Relaxed crystal structures

CdB2O4 (C2/c), relaxed in r2SCAN:
{"group": "C2/c", "cell": {"a": 12.144, "b": 4.285, "c": 5.906, "beta": 105.27}, "sites": [["Cd", "4e", 0, 0.2844, 0.25], ["B", "8f", 0.1924, 0.8293, 0.2072], ["O", "8f", 0.0852, 0.729, 0.1297], ["O", "8f", 0.209, 0.1512, 0.2295]]}

CdB2O4 (P21/c), relaxed in r2SCAN:
{"group": "P2_1/c", "cell": {"a": 5.992, "b": 4.316, "c": 6.03, "beta": 107.91}, "sites": [["Cd", "2a", 0, 0, 0], ["B", "4e", 0.3845, 0.5155, 0.2379], ["O", "4e", 0.1707, 0.412, 0.2197], ["O", "4e", 0.4165, 0.8369, 0.2381]]}

CdB2O4 (Ama2), relaxed in r2SCAN:
{"group": "Ama2", "cell": {"a": 7.348, "b": 7.779, "c": 4.326}, "sites": [["Cd", "4b", 0.25, 0.0131, 0.075], ["B", "8c", 0.0574, 0.3342, 0.0533], ["O", "4a", 0, 0, 0.4035], ["O", "8c", 0.0568, 0.1989, 0.8199], ["O", "4b", 0.25, 0.3467, 0.1692]]}

CdB2O4 (C2), relaxed in r2SCAN:
{"group": "C2", "cell": {"a": 7.722, "b": 4.372, "c": 7.33, "beta": 93.29}, "sites": [["Cd", "4c", -0.0116, 0.028, 0.2542], ["B", "4c", 0.669, -0.0057, 0.0561], ["B", "4c", 0.6673, 0.0454, 0.4412], ["O", "2a", 0, 0.3464, 0], ["O", "2b", 0, 0.6598, 0.5], ["O", "4c", 0.7996, 0.7469, 0.0681], ["O", "4c", 0.8136, 0.2168, 0.5324], ["O", "4c", 0.6735, 0.1282, 0.2425]]}

CdB2O4 (I-4), relaxed in r2SCAN:
{"group": "I-4", "cell": {"a": 4.48, "c": 6.468}, "sites": [["Cd", "2b", 0, 0, 0.5], ["B", "2a", 0, 0, 0], ["B", "2c", 0, 0.5, 0.25], ["O", "8g", 0.1201, 0.2467, 0.1286]]}

CdB2O4 (Pc), relaxed in r2SCAN:
{"group": "Pn", "cell": {"a": 4.506, "b": 4.564, "c": 6.35, "beta": 90.27}, "sites": [["Cd", "2a", 0.955, 0.7626, 0.618], ["B", "2a", -0.0344, 0.7847, 0.1228], ["B", "2a", 0.464, 0.7098, 0.8742], ["O", "2a", 0.2848, 0.7654, 0.0646], ["O", "2a", 0.7804, 0.7253, 0.9365], ["O", "2a", 0.9087, 0.0941, 0.1929], ["O", "2a", 0.3899, 0.4091, 0.8008]]}
